Relaxed structures from a DFT study of AlMe2F adsorbed on α-cristobalite SiO2(101) with 4.9 single silanols per nm²

They can include metastable forms and reference structures, such as a clean host or a free molecule. Learned potentials proposed many of the starting structures, and made any amorphous part.

A slab (AlC2FH22O64Si32), relaxed in r2SCAN+rVV10 with the first 40 atoms held:
122
Lattice="12.8567 0 0 -2.0524 12.6918 0 0 0 29" pbc="T T F"
H 7.08 2.814 5
H 3.353 5.987 5
H -0.375 9.16 5
H 8.755 12.333 5
H 1.73 0.184 5.474
H 10.859 3.357 5.474
H 7.132 6.53 5.474
H 3.405 9.703 5.474
O 5.86 1.102 6.332
O 2.133 4.275 6.332
O 11.262 7.448 6.332
O 7.535 10.621 6.332
Si 6.589 2.542 6.355
Si 2.862 5.715 6.355
Si -0.866 8.888 6.355
Si 8.264 12.061 6.355
Si 2.254 0.294 6.843
O 9.267 0.518 6.773
Si 11.383 3.467 6.843
O 5.539 3.691 6.773
Si 7.656 6.64 6.843
O 1.812 6.864 6.773
Si 3.929 9.813 6.843
O 10.941 10.037 6.773
O 0 2.816 6.898
O 9.129 5.989 6.898
O 5.402 9.162 6.898
O 1.675 12.335 6.898
Si 5.232 0.017 7.345
O 2.383 1.84 7.29
Si 1.505 3.19 7.345
O 11.512 5.013 7.29
Si 10.634 6.363 7.345
O 7.785 8.186 7.29
Si 6.907 9.536 7.345
O 4.058 11.358 7.29
O 7.806 2.577 7.414
O 4.078 5.75 7.414
O 0.351 8.923 7.414
O 9.48 12.096 7.414
Si 9.11 1.721 7.848
Si 10.773 11.235 7.848
O 10.409 2.677 7.865
Si 5.378 4.894 7.857
O 6.681 5.848 7.862
Si 1.649 8.064 7.856
O 2.952 9.022 7.863
O -0.773 12.185 7.867
O 5.224 0.618 8.845
O 1.544 3.836 8.821
O 10.668 7.006 8.822
O 6.933 10.19 8.82
O 10.506 10.651 9.326
O 8.943 1.146 9.351
O 5.205 4.34 9.368
O 1.466 7.487 9.353
O 0.199 2.106 10.242
O 9.256 5.299 10.223
O 5.522 8.472 10.204
Si 4.618 0.407 10.324
Si 0.913 3.559 10.276
Si 10.019 6.727 10.266
Si 6.301 9.887 10.264
O 1.808 11.681 10.429
O -0.15 4.724 10.626
O 8.98 7.909 10.622
O 3.63 1.623 10.688
O 5.253 11.063 10.656
Si 11.078 10.796 10.832
Si 9.488 1.346 10.865
Si 5.705 4.535 10.9
Si 1.951 7.675 10.889
O -0.317 10.125 10.888
O 10.959 0.74 11.081
O 7.179 3.915 11.115
O 3.438 7.077 11.098
O -1.606 12.35 11.238
O 9.556 2.898 11.283
O 5.822 6.096 11.308
O 2.057 9.229 11.307
O 5.864 0.462 11.372
Si 12.515 1.059 11.364
O 2.078 3.623 11.392
Si 8.726 4.28 11.374
O 11.186 6.747 11.384
Si 4.973 7.467 11.361
O 7.463 9.921 11.383
Si 1.148 10.566 11.417
Si 5.115 12.28 11.691
O 8.469 0.508 11.813
Si 3.389 2.773 11.813
Si -0.361 5.872 11.754
O 0.926 6.846 11.827
Si 8.774 9.045 11.759
O 10.058 10.024 11.827
O 4.674 3.754 11.865
O -0.13 1.716 12.836
O 8.941 4.981 12.829
O 5.165 8.231 12.796
O 0.998 11.078 12.926
H 0.765 1.664 13.201
O 3.02 2.131 13.249
H 9.833 4.912 13.196
O -0.729 5.185 13.184
H 6.044 8.151 13.192
O 8.406 8.351 13.183
H 4.863 10.619 13.242
O 4.842 11.59 13.201
H -0.281 4.367 13.418
H 8.778 7.482 13.365
H 1.602 11.687 13.383
H 3.624 1.487 13.661
H 6.933 2.132 13.721
F 4.6 0.122 14.197
C 7.166 1.583 14.64
H 8.254 1.477 14.683
Al 4.175 12.572 14.748
H 6.879 2.238 15.469
H 3.755 10.302 15.865
C 4.275 11.225 16.144
H 5.306 10.952 16.387
H 3.815 11.565 17.076

A slab (AlC2FH22O64Si32), relaxed in r2SCAN+rVV10 with the first 40 atoms held:
122
Lattice="12.8567 0 0 -2.0524 12.6918 0 0 0 29" pbc="T T F"
H 7.08 2.814 5
H 3.353 5.987 5
H -0.375 9.16 5
H 8.755 12.333 5
H 1.73 0.184 5.474
H 10.859 3.357 5.474
H 7.132 6.53 5.474
H 3.405 9.703 5.474
O 5.86 1.102 6.332
O 2.133 4.275 6.332
O 11.262 7.448 6.332
O 7.535 10.621 6.332
Si 6.589 2.542 6.355
Si 2.862 5.715 6.355
Si -0.866 8.888 6.355
Si 8.264 12.061 6.355
Si 2.254 0.294 6.843
O 9.267 0.518 6.773
Si 11.383 3.467 6.843
O 5.539 3.691 6.773
Si 7.656 6.64 6.843
O 1.812 6.864 6.773
Si 3.929 9.813 6.843
O 10.941 10.037 6.773
O 0 2.816 6.898
O 9.129 5.989 6.898
O 5.402 9.162 6.898
O 1.675 12.335 6.898
Si 5.232 0.017 7.345
O 2.383 1.84 7.29
Si 1.505 3.19 7.345
O 11.512 5.013 7.29
Si 10.634 6.363 7.345
O 7.785 8.186 7.29
Si 6.907 9.536 7.345
O 4.058 11.358 7.29
O 7.806 2.577 7.414
O 4.078 5.75 7.414
O 0.351 8.923 7.414
O 9.48 12.096 7.414
Si 5.371 4.889 7.848
Si 1.655 8.067 7.848
Si 9.104 1.718 7.856
O 10.407 2.676 7.864
O 6.681 5.839 7.867
O 2.954 9.023 7.865
Si 10.78 11.24 7.857
O -0.773 12.194 7.862
O 5.266 0.659 8.822
O 1.531 3.844 8.82
O 10.625 6.964 8.845
O 6.946 10.182 8.821
O 5.104 4.304 9.326
O 8.921 1.141 9.353
O 1.488 7.492 9.351
O 10.607 10.686 9.368
O 0.119 2.127 10.204
O 5.601 8.452 10.242
O 1.801 11.645 10.222
Si 4.617 0.381 10.266
Si 0.898 3.541 10.264
Si 10.02 6.753 10.325
Si 6.315 9.905 10.275
O 9.263 5.336 10.43
O 3.578 1.564 10.621
O 5.252 11.07 10.626
O -0.149 4.717 10.657
O 9.033 7.97 10.688
Si 5.676 4.45 10.832
Si 9.406 1.329 10.889
O 7.138 3.779 10.889
Si 2.033 7.692 10.865
Si -1.749 10.881 10.9
O 10.892 0.731 11.098
O 3.504 7.086 11.08
O -0.276 10.262 11.115
O 5.848 6.004 11.238
O 9.511 2.883 11.307
O 2.102 9.245 11.283
O -1.632 12.443 11.308
O 5.784 0.401 11.384
Si 12.428 1.121 11.362
O 2.061 3.575 11.383
Si 8.602 4.22 11.418
O 11.267 6.809 11.372
Si 5.061 7.405 11.363
O 7.48 9.97 11.392
Si 1.271 10.627 11.374
Si -0.287 5.935 11.692
O 8.38 0.5 11.827
Si 3.372 2.699 11.758
O 4.656 3.677 11.827
O 1.015 6.854 11.813
Si 8.791 9.119 11.813
Si 5.041 12.218 11.754
O 10.076 10.1 11.865
O -0.238 1.885 12.797
O 5.272 8.062 12.836
O 1.488 11.328 12.828
O 8.454 4.731 12.927
H 0.641 1.806 13.192
O 3.004 2.004 13.182
H -0.541 4.276 13.245
O -0.56 5.246 13.202
H 6.166 8.01 13.201
O 8.421 8.478 13.249
H 2.38 11.261 13.195
O 4.673 11.532 13.184
H 3.375 1.134 13.363
H 9.056 5.342 13.383
H 5.122 10.714 13.419
H 9.025 7.835 13.661
H -0.52 8.483 13.715
F 10.002 6.471 14.195
C -0.29 7.936 14.636
Al 11.63 6.233 14.747
H 0.798 7.832 14.684
H -0.581 8.593 15.462
H 11.207 3.969 15.875
C 11.731 4.891 16.148
H -0.094 4.617 16.389
H 11.275 5.237 17.08

A slab (AlC2FH22O64Si32), relaxed in r2SCAN+rVV10 with the first 40 atoms held:
122
Lattice="12.8567 0 0 -2.0524 12.6918 0 0 0 29" pbc="T T F"
H 7.08 2.814 5
H 3.353 5.987 5
H -0.375 9.16 5
H 8.755 12.333 5
H 1.73 0.184 5.474
H 10.859 3.357 5.474
H 7.132 6.53 5.474
H 3.405 9.703 5.474
O 5.86 1.102 6.332
O 2.133 4.275 6.332
O 11.262 7.448 6.332
O 7.535 10.621 6.332
Si 6.589 2.542 6.355
Si 2.862 5.715 6.355
Si -0.866 8.888 6.355
Si 8.264 12.061 6.355
Si 2.254 0.294 6.843
O 9.267 0.518 6.773
Si 11.383 3.467 6.843
O 5.539 3.691 6.773
Si 7.656 6.64 6.843
O 1.812 6.864 6.773
Si 3.929 9.813 6.843
O 10.941 10.037 6.773
O 0 2.816 6.898
O 9.129 5.989 6.898
O 5.402 9.162 6.898
O 1.675 12.335 6.898
Si 5.232 0.017 7.345
O 2.383 1.84 7.29
Si 1.505 3.19 7.345
O 11.512 5.013 7.29
Si 10.634 6.363 7.345
O 7.785 8.186 7.29
Si 6.907 9.536 7.345
O 4.058 11.358 7.29
O 7.806 2.577 7.414
O 4.078 5.75 7.414
O 0.351 8.923 7.414
O 9.48 12.096 7.414
Si 9.109 1.72 7.849
Si 5.378 4.89 7.848
Si 1.653 8.065 7.849
O 10.407 2.68 7.861
O 6.676 5.852 7.864
O 2.954 9.022 7.864
Si 10.776 11.236 7.854
O -0.775 12.188 7.864
O 5.252 0.632 8.837
O 1.52 3.834 8.825
O 10.663 7.02 8.816
O 6.888 10.191 8.819
O 8.942 1.146 9.345
O 5.193 4.3 9.341
O 1.499 7.463 9.343
O 10.549 10.66 9.347
O 9.156 5.394 10.211
Si 9.969 6.791 10.248
Si 4.588 0.439 10.295
O 0.099 2.172 10.269
Si 0.862 3.6 10.277
O 5.443 8.603 10.322
Si 6.24 10.024 10.281
O 1.683 11.754 10.307
O 3.608 1.692 10.589
O -0.16 4.808 10.609
O 8.962 8.012 10.566
O 5.244 11.234 10.634
Si 9.42 1.406 10.873
Si 5.679 4.529 10.867
Si 1.928 7.718 10.882
Si 11.053 10.855 10.876
O 10.878 0.774 11.144
O 7.147 3.929 11.132
O -0.338 10.218 11.057
O 9.562 2.984 11.192
O 5.8 6.118 11.175
O 3.402 7.119 11.21
O 2.053 9.288 11.205
Si 4.956 7.466 11.347
O -1.671 12.418 11.251
O 5.732 0.449 11.435
Si 12.431 1.119 11.395
O 2.029 3.647 11.398
Si 8.693 4.33 11.351
O 11.119 6.787 11.385
O 7.434 10.026 11.365
Si 1.187 10.643 11.38
Si -0.406 5.941 11.742
Si 8.719 9.122 11.721
O 8.337 0.701 11.826
Si 3.356 2.791 11.751
O 4.619 3.804 11.845
O 0.857 6.95 11.815
Si 5.05 12.352 11.814
O 10.017 10.073 11.853
O 8.916 5.008 12.815
O -0.19 1.767 12.866
O 5.288 8.037 12.892
O 1.383 11.242 12.871
H 6.241 8.2 13.072
O 8.251 8.368 13.097
H 0.713 1.723 13.207
O 3.012 2.069 13.167
H 9.811 4.946 13.175
O -0.756 5.261 13.177
H 8.674 7.533 13.328
O 5 11.711 13.28
H 3.509 1.282 13.412
H -0.239 4.504 13.467
H 1.936 10.7 13.458
H 4.346 11.037 13.527
H 2.149 6.808 13.997
F 3.349 9.703 13.998
H 3.575 5.814 14.27
Al 4.213 8.288 14.499
C 3.057 6.721 14.599
H 6.226 9.578 15.436
H 2.739 6.538 15.63
C 5.614 8.736 15.773
H 6.293 7.898 15.962
H 5.201 9.021 16.745

A slab (AlC2FH22O64Si32), relaxed in r2SCAN+rVV10 with the first 40 atoms held:
122
Lattice="12.8567 0 0 -2.0524 12.6918 0 0 0 29" pbc="T T F"
H 7.08 2.814 5
H 3.353 5.987 5
H -0.375 9.16 5
H 8.755 12.333 5
H 1.73 0.184 5.474
H 10.859 3.357 5.474
H 7.132 6.53 5.474
H 3.405 9.703 5.474
O 5.86 1.102 6.332
O 2.133 4.275 6.332
O 11.262 7.448 6.332
O 7.535 10.621 6.332
Si 6.589 2.542 6.355
Si 2.862 5.715 6.355
Si -0.866 8.888 6.355
Si 8.264 12.061 6.355
Si 2.254 0.294 6.843
O 9.267 0.518 6.773
Si 11.383 3.467 6.843
O 5.539 3.691 6.773
Si 7.656 6.64 6.843
O 1.812 6.864 6.773
Si 3.929 9.813 6.843
O 10.941 10.037 6.773
O 0 2.816 6.898
O 9.129 5.989 6.898
O 5.402 9.162 6.898
O 1.675 12.335 6.898
Si 5.232 0.017 7.345
O 2.383 1.84 7.29
Si 1.505 3.19 7.345
O 11.512 5.013 7.29
Si 10.634 6.363 7.345
O 7.785 8.186 7.29
Si 6.907 9.536 7.345
O 4.058 11.358 7.29
O 7.806 2.577 7.414
O 4.078 5.75 7.414
O 0.351 8.923 7.414
O 9.48 12.096 7.414
Si 9.108 1.718 7.85
Si 1.654 8.066 7.849
Si 10.78 11.236 7.848
O 10.408 2.676 7.865
Si 5.374 4.89 7.854
O 6.679 5.843 7.864
O 2.952 9.026 7.861
O -0.779 12.198 7.864
O 5.261 0.674 8.816
O 1.486 3.845 8.819
O 10.654 6.98 8.837
O 6.921 10.18 8.825
O 8.954 1.117 9.343
O 5.146 4.314 9.347
O 1.488 7.492 9.345
O 10.596 10.647 9.341
Si 4.568 0.446 10.248
O 1.701 11.741 10.212
O 0.042 2.258 10.324
Si 0.838 3.68 10.281
O 9.138 5.41 10.306
Si 9.99 6.786 10.295
O 5.501 8.52 10.271
Si 6.264 9.947 10.277
O 3.561 1.667 10.566
O -0.157 4.89 10.634
O 9.01 8.039 10.59
O 5.243 11.155 10.611
Si 9.383 1.374 10.882
Si 5.652 4.51 10.875
Si 1.966 7.753 10.872
Si 11.082 10.876 10.867
O 7.117 3.872 11.056
O 3.424 7.12 11.144
O -0.307 10.275 11.133
O 10.857 0.774 11.212
O 9.509 2.943 11.204
O 2.109 9.331 11.19
O -1.654 12.465 11.174
Si 12.411 1.121 11.348
O 5.785 6.073 11.25
O 5.717 0.442 11.385
O 2.033 3.682 11.364
Si 8.642 4.298 11.379
O 11.134 6.797 11.434
Si 4.976 7.464 11.395
O 7.432 9.994 11.398
Si 1.239 10.677 11.351
Si 3.318 2.778 11.721
Si 4.997 12.289 11.743
O 8.313 0.607 11.816
Si -0.352 6.008 11.814
O 0.883 7.049 11.825
Si 8.759 9.138 11.751
O 10.022 10.151 11.846
O 4.617 3.728 11.853
O 1.463 11.353 12.816
O -0.114 1.69 12.894
O 8.836 4.897 12.87
O 5.212 8.111 12.868
H 0.84 1.854 13.073
O 2.849 2.025 13.097
H 6.115 8.067 13.209
O 8.415 8.417 13.168
H 2.357 11.289 13.177
O 4.648 11.612 13.179
H 3.275 1.193 13.332
O -0.401 5.369 13.281
H 8.915 7.632 13.414
H 9.39 4.357 13.458
H 11.802 4.694 13.528
H 5.171 10.862 13.476
H 9.616 0.46 13.992
F 10.806 3.362 13.997
H 8.983 12.163 14.312
Al 11.671 1.948 14.502
C 10.512 0.385 14.612
H 0.837 3.235 15.424
H 10.174 0.224 15.64
C 0.219 2.4 15.77
H 0.893 1.56 15.966
H -0.19 2.697 16.74

The free adsorbate (AlC2FH6), relaxed in r2SCAN+rVV10:
10
AlC2FH6
Al -0.558 0.006 -0.31
C -0.222 -1.484 0.882
H -0.29 -2.437 0.349
H -0.973 -1.528 1.676
H 0.76 -1.44 1.357
C 0.639 1.485 -0.676
H 1.666 1.147 -0.837
H 0.675 2.172 0.176
H 0.332 2.066 -1.546
F -2.029 0.015 -1.07
